Relaxed crystal structures

AuSeO3 (P-1), relaxed in r2SCAN+rVV10:
{"group": "P-1", "cell": {"a": 4.481, "b": 4.754, "c": 7.35, "alpha": 80.81, "beta": 79.92, "gamma": 87.64}, "sites": [["Au", "1a", 0, 0, 0], ["Au", "1b", 0, 0, 0.5], ["Se", "2i", 0.4573, 0.6063, 0.2477], ["O", "2i", 0.1781, 0.6284, 0.1081], ["O", "2i", 0.265, 0.663, 0.4571], ["O", "2i", 0.3893, 0.0554, 0.8208]]}

CsSbO3 (Fd-3m), relaxed in r2SCAN+rVV10:
{"group": "Fd-3m", "origin": 2, "cell": {"a": 10.804}, "sites": [["Cs", "16d", 0.5, 0.5, 0.5], ["Sb", "16c", 0, 0, 0], ["O", "48f", 0.3107, 0.125, 0.125]]}

CsSbO3 (Ima2), no spin, relaxed in r2SCAN+rVV10:
{"group": "Ima2", "cell": {"a": 7.595, "b": 10.854, "c": 7.624}, "sites": [["Cs", "4a", 0, 0, 0], ["Cs", "4b", 0.25, 0.2286, 0.2007], ["Sb", "4a", 0, 0, 0.5059], ["Sb", "4b", 0.25, 0.75, 0.2571], ["O", "4b", 0.25, 0.0608, 0.5026], ["O", "4b", 0.25, 0.6894, 0.507], ["O", "8c", 0.0619, 0.6259, 0.1922], ["O", "8c", 0.0632, 0.6258, 0.8213]]}
